Relaxed structures from a DFT study of SiHMe3 adsorbed on bare Mo(110)

They can include metastable forms and reference structures, such as a clean host or a free molecule. Learned potentials proposed many of the starting structures, and made any amorphous part.

A slab (C3H10Mo64Si), relaxed in r2SCAN+rVV10 with the first 32 atoms held:
78
Lattice="10.8912 0 0 -3.6304 10.2683 0 0 0 28" pbc="T T F"
Mo 0.908 1.284 5
Mo 3.63 1.284 5
Mo 6.353 1.284 5
Mo 9.076 1.284 5
Mo 0 3.851 5
Mo 2.723 3.851 5
Mo 5.446 3.851 5
Mo 8.168 3.851 5
Mo -0.908 6.418 5
Mo 1.815 6.418 5
Mo 4.538 6.418 5
Mo 7.261 6.418 5
Mo -1.815 8.985 5
Mo 0.908 8.985 5
Mo 3.63 8.985 5
Mo 6.353 8.985 5
Mo 0 0 7.223
Mo 2.723 0 7.223
Mo 5.446 0 7.223
Mo 8.168 0 7.223
Mo -0.908 2.567 7.223
Mo 1.815 2.567 7.223
Mo 4.538 2.567 7.223
Mo 7.261 2.567 7.223
Mo -1.815 5.134 7.223
Mo 0.908 5.134 7.223
Mo 3.63 5.134 7.223
Mo 6.353 5.134 7.223
Mo -2.723 7.701 7.223
Mo 0 7.701 7.223
Mo 2.723 7.701 7.223
Mo 5.446 7.701 7.223
Mo 6.353 1.284 9.446
Mo 8.17 3.849 9.446
Mo -0.908 6.418 9.446
Mo 0.905 8.986 9.445
Mo 0.908 1.283 9.461
Mo 3.631 1.283 9.455
Mo 9.075 1.284 9.456
Mo -0.001 3.851 9.456
Mo 2.726 3.853 9.458
Mo 5.44 3.854 9.457
Mo 1.821 6.413 9.458
Mo 4.539 6.416 9.46
Mo 7.255 6.422 9.457
Mo -1.814 8.984 9.455
Mo 3.636 8.98 9.458
Mo 6.352 8.981 9.458
Mo 0.008 0.01 11.586
Mo 5.445 0.001 11.591
Mo 8.164 0.02 11.572
Mo 4.542 2.549 11.577
Mo 1.808 2.556 11.586
Mo 7.26 2.567 11.591
Mo 9.982 2.568 11.59
Mo -1.816 5.134 11.591
Mo 0.887 5.132 11.572
Mo 3.63 5.122 11.648
Mo 6.375 5.119 11.56
Mo -2.704 7.704 11.577
Mo -0.001 7.702 11.591
Mo 2.699 7.718 11.554
Mo 5.457 7.706 11.648
Mo -0.904 10.266 11.59
H 2.909 5.653 13.78
H 4.716 8.21 13.779
H 4.453 4.711 14.039
H 6.118 7.067 14.035
C 3.609 5.219 14.532
C 5.359 7.694 14.53
H 3.036 4.462 15.071
H 5.883 8.486 15.068
H 2.221 8.057 15.323
Si 4.222 6.643 15.59
C 2.779 7.664 16.179
H 4.997 6.095 16.737
H 2.088 7.071 16.782
H 3.108 8.514 16.78

A slab (C3H10Mo64Si), relaxed in r2SCAN+rVV10 with the first 32 atoms held:
78
Lattice="10.8912 0 0 -3.6304 10.2683 0 0 0 28" pbc="T T F"
Mo 0.908 1.284 5
Mo 3.63 1.284 5
Mo 6.353 1.284 5
Mo 9.076 1.284 5
Mo 0 3.851 5
Mo 2.723 3.851 5
Mo 5.446 3.851 5
Mo 8.168 3.851 5
Mo -0.908 6.418 5
Mo 1.815 6.418 5
Mo 4.538 6.418 5
Mo 7.261 6.418 5
Mo -1.815 8.985 5
Mo 0.908 8.985 5
Mo 3.63 8.985 5
Mo 6.353 8.985 5
Mo 0 0 7.223
Mo 2.723 0 7.223
Mo 5.446 0 7.223
Mo 8.168 0 7.223
Mo -0.908 2.567 7.223
Mo 1.815 2.567 7.223
Mo 4.538 2.567 7.223
Mo 7.261 2.567 7.223
Mo -1.815 5.134 7.223
Mo 0.908 5.134 7.223
Mo 3.63 5.134 7.223
Mo 6.353 5.134 7.223
Mo -2.723 7.701 7.223
Mo 0 7.701 7.223
Mo 2.723 7.701 7.223
Mo 5.446 7.701 7.223
Mo 3.633 1.282 9.45
Mo 0.91 1.282 9.453
Mo 6.356 1.285 9.458
Mo 9.079 1.286 9.458
Mo 5.446 3.85 9.45
Mo -0.001 3.854 9.458
Mo 2.717 3.854 9.456
Mo 8.167 3.852 9.456
Mo -0.902 6.411 9.461
Mo 1.814 6.416 9.456
Mo 4.538 6.417 9.454
Mo 7.261 6.418 9.451
Mo -1.817 8.985 9.451
Mo 0.905 8.985 9.455
Mo 3.628 8.982 9.459
Mo 6.351 8.985 9.455
Mo 5.444 0.003 11.591
Mo 1.821 2.547 11.567
Mo 4.539 2.564 11.587
Mo 7.254 2.562 11.587
Mo 9.976 2.552 11.577
Mo 0.909 5.134 11.645
Mo 3.645 5.134 11.572
Mo 6.345 5.133 11.581
Mo 9.06 5.13 11.592
Mo -0.002 7.717 11.573
Mo 2.729 7.711 11.582
Mo 5.448 7.704 11.59
Mo 8.164 7.709 11.581
Mo -0.906 10.266 11.591
Mo 4.539 10.267 11.594
Mo 7.26 10.264 11.59
H 0.919 4.32 13.718
H 8.646 4.738 14.156
H 0.91 6.075 14.232
C 1.014 5.038 14.569
H -0.66 2.258 14.873
H -1.935 6.307 14.932
H 2.022 4.904 14.967
C 8.909 5.23 15.108
Si -0.367 4.546 15.751
H 8.076 5.032 15.787
C -0.437 2.685 15.858
H 0.513 2.262 16.191
H 9.675 2.348 16.545
H -0.073 5.136 17.088

A slab (C3H10Mo64Si), relaxed in r2SCAN+rVV10 with the first 32 atoms held:
78
Lattice="10.8912 0 0 -3.6304 10.2683 0 0 0 28" pbc="T T F"
Mo 0.908 1.284 5
Mo 3.63 1.284 5
Mo 6.353 1.284 5
Mo 9.076 1.284 5
Mo 0 3.851 5
Mo 2.723 3.851 5
Mo 5.446 3.851 5
Mo 8.168 3.851 5
Mo -0.908 6.418 5
Mo 1.815 6.418 5
Mo 4.538 6.418 5
Mo 7.261 6.418 5
Mo -1.815 8.985 5
Mo 0.908 8.985 5
Mo 3.63 8.985 5
Mo 6.353 8.985 5
Mo 0 0 7.223
Mo 2.723 0 7.223
Mo 5.446 0 7.223
Mo 8.168 0 7.223
Mo -0.908 2.567 7.223
Mo 1.815 2.567 7.223
Mo 4.538 2.567 7.223
Mo 7.261 2.567 7.223
Mo -1.815 5.134 7.223
Mo 0.908 5.134 7.223
Mo 3.63 5.134 7.223
Mo 6.353 5.134 7.223
Mo -2.723 7.701 7.223
Mo 0 7.701 7.223
Mo 2.723 7.701 7.223
Mo 5.446 7.701 7.223
Mo 3.626 1.288 9.45
Mo 5.447 3.85 9.449
Mo 8.172 3.851 9.447
Mo -0.913 6.413 9.439
Mo 1.805 6.414 9.444
Mo -1.816 8.982 9.45
Mo 0.908 1.28 9.455
Mo 6.358 1.283 9.454
Mo 9.075 1.287 9.453
Mo 0.001 3.843 9.459
Mo 2.727 3.854 9.455
Mo 4.536 6.42 9.457
Mo 7.253 6.424 9.452
Mo 0.906 8.985 9.453
Mo 3.644 8.974 9.47
Mo 6.341 8.989 9.461
Mo 0.016 0.012 11.576
Mo 2.691 0.028 11.588
Mo 5.397 0.028 11.585
Mo -0.905 2.581 11.579
Mo 1.817 2.573 11.601
Mo 4.526 2.562 11.598
Mo 7.243 2.577 11.566
Mo -1.802 5.142 11.576
Mo 0.924 5.148 11.58
Mo 3.637 5.123 11.583
Mo 6.364 5.105 11.562
Mo -2.694 7.708 11.56
Mo -0.001 7.71 11.6
Mo 2.73 7.702 11.632
Mo 8.202 0.015 11.678
Mo 5.444 7.686 11.703
H 1.403 8.625 12.672
H 6.458 7.172 13.515
H 8.242 0.889 13.652
Si 4.137 8.502 13.823
C 7.938 0.065 14.348
C 5.773 7.619 14.296
H 6.988 0.396 14.77
H 6.425 8.306 14.838
H 2.742 6.746 14.945
H 5.525 6.756 14.919
H 1.935 8.317 15.018
H 8.714 0.107 15.119
C 2.901 7.816 15.082
H 3.318 7.984 16.081

A slab (C3H10Mo64Si), relaxed in r2SCAN+rVV10 with the first 32 atoms held:
78
Lattice="10.8912 0 0 -3.6304 10.2683 0 0 0 28" pbc="T T F"
Mo 0.908 1.284 5
Mo 3.63 1.284 5
Mo 6.353 1.284 5
Mo 9.076 1.284 5
Mo 0 3.851 5
Mo 2.723 3.851 5
Mo 5.446 3.851 5
Mo 8.168 3.851 5
Mo -0.908 6.418 5
Mo 1.815 6.418 5
Mo 4.538 6.418 5
Mo 7.261 6.418 5
Mo -1.815 8.985 5
Mo 0.908 8.985 5
Mo 3.63 8.985 5
Mo 6.353 8.985 5
Mo 0 0 7.223
Mo 2.723 0 7.223
Mo 5.446 0 7.223
Mo 8.168 0 7.223
Mo -0.908 2.567 7.223
Mo 1.815 2.567 7.223
Mo 4.538 2.567 7.223
Mo 7.261 2.567 7.223
Mo -1.815 5.134 7.223
Mo 0.908 5.134 7.223
Mo 3.63 5.134 7.223
Mo 6.353 5.134 7.223
Mo -2.723 7.701 7.223
Mo 0 7.701 7.223
Mo 2.723 7.701 7.223
Mo 5.446 7.701 7.223
Mo 6.351 1.283 9.445
Mo 8.168 3.849 9.443
Mo -0.911 6.419 9.447
Mo 0.904 8.988 9.442
Mo 0.906 1.283 9.453
Mo 3.619 1.287 9.456
Mo 9.074 1.282 9.454
Mo 0.01 3.844 9.46
Mo 2.731 3.845 9.459
Mo 5.453 3.849 9.452
Mo 1.814 6.42 9.458
Mo 4.537 6.418 9.457
Mo 7.264 6.417 9.456
Mo -1.812 8.982 9.454
Mo 3.629 8.983 9.457
Mo 6.365 8.987 9.454
Mo 8.16 0.003 11.581
Mo 4.534 2.586 11.62
Mo 7.261 2.561 11.584
Mo 9.966 2.571 11.564
Mo -1.814 5.133 11.593
Mo 3.639 5.123 11.647
Mo 6.397 5.098 11.577
Mo 0.885 5.161 11.561
Mo -0.001 7.703 11.59
Mo 2.704 7.717 11.591
Mo 5.458 7.686 11.609
Mo 8.163 7.69 11.597
Mo -0.899 10.249 11.572
Mo 7.254 10.246 11.573
Mo 1.814 10.267 11.574
Mo 1.821 2.556 11.711
H 4.011 6.865 12.691
H 0.856 2.29 13.57
Si 3.362 3.332 13.89
C 1.612 2.663 14.319
H 2.691 5.729 14.506
H 4.512 1.193 14.619
H 5.589 2.584 14.81
C 3.422 4.987 14.828
H 4.412 5.444 14.811
C 4.554 2.247 14.899
H 1.071 3.444 14.856
H 1.744 1.792 14.966
H 3.192 4.723 15.868
H 4.26 2.336 15.952

A slab (C3H10Mo64Si), relaxed in rev-vdW-DF2 with the first 32 atoms held:
78
Lattice="10.9054 0 0 -3.6351 10.2817 0 0 0 28.0364" pbc="T T F"
Mo 0.909 1.286 5.007
Mo 3.635 1.286 5.007
Mo 6.361 1.286 5.007
Mo 9.088 1.286 5.007
Mo 0 3.856 5.007
Mo 2.727 3.856 5.007
Mo 5.453 3.856 5.007
Mo 8.179 3.856 5.007
Mo -0.909 6.426 5.007
Mo 1.817 6.426 5.007
Mo 4.544 6.426 5.007
Mo 7.27 6.426 5.007
Mo -1.817 8.997 5.007
Mo 0.909 8.997 5.007
Mo 3.635 8.997 5.007
Mo 6.361 8.997 5.007
Mo 0 0 7.232
Mo 2.727 0 7.232
Mo 5.453 0 7.232
Mo 8.179 0 7.232
Mo -0.909 2.57 7.232
Mo 1.817 2.57 7.232
Mo 4.544 2.57 7.232
Mo 7.27 2.57 7.232
Mo -1.817 5.141 7.232
Mo 0.909 5.141 7.232
Mo 3.635 5.141 7.232
Mo 6.361 5.141 7.232
Mo -2.727 7.711 7.232
Mo 0 7.711 7.232
Mo 2.727 7.711 7.232
Mo 5.453 7.711 7.232
Mo 0.909 1.285 9.47
Mo 3.635 1.284 9.465
Mo 6.361 1.285 9.458
Mo 9.088 1.286 9.466
Mo -0.001 3.855 9.466
Mo 2.73 3.859 9.47
Mo 5.447 3.858 9.468
Mo 8.181 3.854 9.458
Mo -0.909 6.426 9.458
Mo 1.822 6.422 9.467
Mo 4.545 6.425 9.472
Mo 7.266 6.43 9.468
Mo -1.817 8.996 9.465
Mo 0.906 8.998 9.457
Mo 3.64 8.994 9.467
Mo 6.359 8.991 9.47
Mo 0.007 0.009 11.601
Mo 5.451 0.001 11.604
Mo 8.175 0.018 11.585
Mo 1.811 2.56 11.601
Mo 4.547 2.553 11.59
Mo 7.27 2.571 11.604
Mo 9.995 2.571 11.602
Mo -1.818 5.141 11.604
Mo 0.89 5.138 11.585
Mo 6.38 5.128 11.575
Mo -2.709 7.714 11.59
Mo -0.002 7.712 11.604
Mo 2.705 7.726 11.567
Mo -0.906 10.279 11.603
Mo 3.634 5.13 11.654
Mo 5.462 7.715 11.653
H 2.949 5.632 13.819
H 4.761 8.186 13.825
H 4.478 4.679 14.158
H 6.167 7.061 14.167
C 3.619 5.208 14.614
C 5.38 7.694 14.622
H 3.014 4.464 15.153
H 5.877 8.511 15.165
H 2.201 8.077 15.315
Si 4.204 6.657 15.67
C 2.736 7.694 16.2
H 2.022 7.107 16.797
H 3.051 8.559 16.802
H 4.944 6.128 16.859

A slab (C3H10Mo64Si), relaxed in vdW-DF2 with the first 32 atoms held:
78
Lattice="11.1831 0 0 -3.7277 10.5435 0 0 0 28.7504" pbc="T T F"
Mo 0.932 1.318 5.134
Mo 3.727 1.318 5.134
Mo 6.523 1.318 5.134
Mo 9.319 1.318 5.134
Mo 0 3.954 5.134
Mo 2.796 3.954 5.134
Mo 5.592 3.954 5.134
Mo 8.387 3.954 5.134
Mo -0.932 6.59 5.134
Mo 1.864 6.59 5.134
Mo 4.66 6.59 5.134
Mo 7.456 6.59 5.134
Mo -1.864 9.226 5.134
Mo 0.932 9.226 5.134
Mo 3.727 9.226 5.134
Mo 6.523 9.226 5.134
Mo 0 0 7.417
Mo 2.796 0 7.417
Mo 5.592 0 7.417
Mo 8.387 0 7.417
Mo -0.932 2.636 7.417
Mo 1.864 2.636 7.417
Mo 4.66 2.636 7.417
Mo 7.456 2.636 7.417
Mo -1.864 5.272 7.417
Mo 0.932 5.272 7.417
Mo 3.727 5.272 7.417
Mo 6.523 5.272 7.417
Mo -2.796 7.907 7.417
Mo 0 7.907 7.417
Mo 2.796 7.907 7.417
Mo 5.592 7.907 7.417
Mo 0.932 1.318 9.712
Mo 3.727 1.318 9.71
Mo 6.523 1.318 9.709
Mo 9.319 1.317 9.711
Mo 0 3.954 9.711
Mo 2.797 3.955 9.712
Mo 5.592 3.953 9.709
Mo 8.389 3.953 9.709
Mo -0.932 6.59 9.709
Mo 1.864 6.59 9.71
Mo 4.66 6.589 9.711
Mo 7.456 6.589 9.709
Mo -1.864 9.226 9.71
Mo 0.931 9.226 9.708
Mo 3.727 9.225 9.71
Mo 6.523 9.224 9.711
Mo 0.001 0.001 11.898
Mo 2.796 0 11.898
Mo 5.591 0.002 11.896
Mo 8.387 0.004 11.895
Mo -0.932 2.636 11.899
Mo 1.863 2.634 11.898
Mo 4.66 2.632 11.895
Mo 7.456 2.635 11.899
Mo -1.863 5.271 11.899
Mo 0.928 5.27 11.895
Mo 3.727 5.268 11.899
Mo 6.529 5.268 11.89
Mo -2.792 7.908 11.895
Mo -0.002 7.908 11.896
Mo 2.792 7.91 11.893
Mo 5.594 7.909 11.899
H 3.831 5.222 14.833
H 5.66 7.817 14.834
H 2.515 8.092 14.955
C 3.887 5.223 15.929
C 5.677 7.763 15.931
C 2.585 8.042 16.049
H 4.737 4.596 16.212
H 6.554 7.172 16.213
H 2.976 4.747 16.302
H 5.82 8.78 16.305
H 1.645 7.622 16.417
H 2.664 9.068 16.418
Si 4.071 6.994 16.58
H 4.126 6.954 18.067

A slab (C3H10Mo64Si), relaxed in rev-vdW-DF2 with the first 32 atoms held:
78
Lattice="10.9054 0 0 -3.6351 10.2817 0 0 0 28.0364" pbc="T T F"
Mo 0.909 1.286 5.007
Mo 3.635 1.286 5.007
Mo 6.361 1.286 5.007
Mo 9.088 1.286 5.007
Mo 0 3.856 5.007
Mo 2.727 3.856 5.007
Mo 5.453 3.856 5.007
Mo 8.179 3.856 5.007
Mo -0.909 6.426 5.007
Mo 1.817 6.426 5.007
Mo 4.544 6.426 5.007
Mo 7.27 6.426 5.007
Mo -1.817 8.997 5.007
Mo 0.909 8.997 5.007
Mo 3.635 8.997 5.007
Mo 6.361 8.997 5.007
Mo 0 0 7.232
Mo 2.727 0 7.232
Mo 5.453 0 7.232
Mo 8.179 0 7.232
Mo -0.909 2.57 7.232
Mo 1.817 2.57 7.232
Mo 4.544 2.57 7.232
Mo 7.27 2.57 7.232
Mo -1.817 5.141 7.232
Mo 0.909 5.141 7.232
Mo 3.635 5.141 7.232
Mo 6.361 5.141 7.232
Mo -2.727 7.711 7.232
Mo 0 7.711 7.232
Mo 2.727 7.711 7.232
Mo 5.453 7.711 7.232
Mo 3.634 1.278 9.448
Mo 7.276 6.429 9.448
Mo 0.91 1.282 9.465
Mo 6.362 1.285 9.466
Mo 9.091 1.283 9.47
Mo 0.003 3.857 9.464
Mo 2.715 3.857 9.466
Mo 5.451 3.857 9.457
Mo 8.18 3.856 9.466
Mo -0.899 6.42 9.47
Mo 1.822 6.423 9.469
Mo 4.539 6.436 9.466
Mo -1.822 8.999 9.456
Mo 0.918 8.99 9.47
Mo 3.635 8.993 9.464
Mo 6.365 8.996 9.465
Mo 2.729 0.011 11.598
Mo 5.45 0.028 11.576
Mo 8.192 0.001 11.601
Mo 7.306 2.546 11.595
Mo -0.905 2.558 11.601
Mo 1.823 2.56 11.588
Mo 4.551 2.566 11.615
Mo 6.368 5.136 11.615
Mo 9.061 5.134 11.577
Mo 3.623 5.15 11.631
Mo -0.03 7.732 11.559
Mo 5.465 7.71 11.588
Mo 8.169 7.705 11.598
Mo -3.623 10.273 11.608
Mo 0.912 5.122 11.719
Mo 2.745 7.715 11.719
H 4.933 4.223 12.709
H -0.077 5.012 13.6
H 2.513 8.692 13.592
Si 2.484 5.96 13.854
C 0.734 5.301 14.338
C 2.5 7.832 14.332
H 0.872 4.389 14.938
H 0.238 6.075 14.945
H 1.595 8.039 14.924
H 3.396 8.014 14.945
H 3.603 4.095 15.106
H 4.624 5.555 15.1
C 3.591 5.19 15.194
H 3.205 5.464 16.191

A slab (C3H10Mo64Si), relaxed in vdW-DF2 with the first 32 atoms held:
78
Lattice="11.1831 0 0 -3.7277 10.5435 0 0 0 28.7504" pbc="T T F"
Mo 0.932 1.318 5.134
Mo 3.727 1.318 5.134
Mo 6.523 1.318 5.134
Mo 9.319 1.318 5.134
Mo 0 3.954 5.134
Mo 2.796 3.954 5.134
Mo 5.592 3.954 5.134
Mo 8.387 3.954 5.134
Mo -0.932 6.59 5.134
Mo 1.864 6.59 5.134
Mo 4.66 6.59 5.134
Mo 7.456 6.59 5.134
Mo -1.864 9.226 5.134
Mo 0.932 9.226 5.134
Mo 3.727 9.226 5.134
Mo 6.523 9.226 5.134
Mo 0 0 7.417
Mo 2.796 0 7.417
Mo 5.592 0 7.417
Mo 8.387 0 7.417
Mo -0.932 2.636 7.417
Mo 1.864 2.636 7.417
Mo 4.66 2.636 7.417
Mo 7.456 2.636 7.417
Mo -1.864 5.272 7.417
Mo 0.932 5.272 7.417
Mo 3.727 5.272 7.417
Mo 6.523 5.272 7.417
Mo -2.796 7.907 7.417
Mo 0 7.907 7.417
Mo 2.796 7.907 7.417
Mo 5.592 7.907 7.417
Mo 0.932 1.317 9.71
Mo 3.729 1.31 9.694
Mo 6.524 1.315 9.71
Mo 9.322 1.315 9.712
Mo 2.796 3.947 9.704
Mo -0.001 3.961 9.712
Mo 5.584 3.958 9.71
Mo 8.391 3.953 9.709
Mo -0.93 6.588 9.707
Mo 1.871 6.587 9.725
Mo 4.658 6.595 9.71
Mo 7.464 6.59 9.696
Mo -1.869 9.229 9.704
Mo 0.939 9.222 9.71
Mo 3.722 9.223 9.713
Mo 6.528 9.225 9.709
Mo 2.801 0.009 11.896
Mo 5.589 0.026 11.878
Mo 8.396 0 11.901
Mo -0.929 2.63 11.904
Mo 1.877 2.627 11.875
Mo 4.668 2.633 11.915
Mo 7.501 2.607 11.889
Mo 0.928 5.273 11.937
Mo 6.54 5.264 11.912
Mo 9.301 5.267 11.89
Mo -0.031 7.924 11.862
Mo 5.608 7.908 11.875
Mo 8.38 7.897 11.898
Mo -3.719 10.541 11.901
Mo 3.687 5.311 11.974
Mo 2.8 7.894 11.982
H 5.051 4.331 12.983
H 2.328 8.661 14.28
Si 2.786 6.052 14.448
H 0.239 5.495 14.554
C 2.73 7.917 14.986
C 1.149 5.289 15.131
H 1.238 4.205 15.233
H 3.728 8.258 15.272
H 5.109 5.742 15.411
H 4.189 4.236 15.52
C 4.122 5.322 15.616
H 2.072 7.985 15.86
H 0.977 5.714 16.128
H 3.851 5.562 16.652
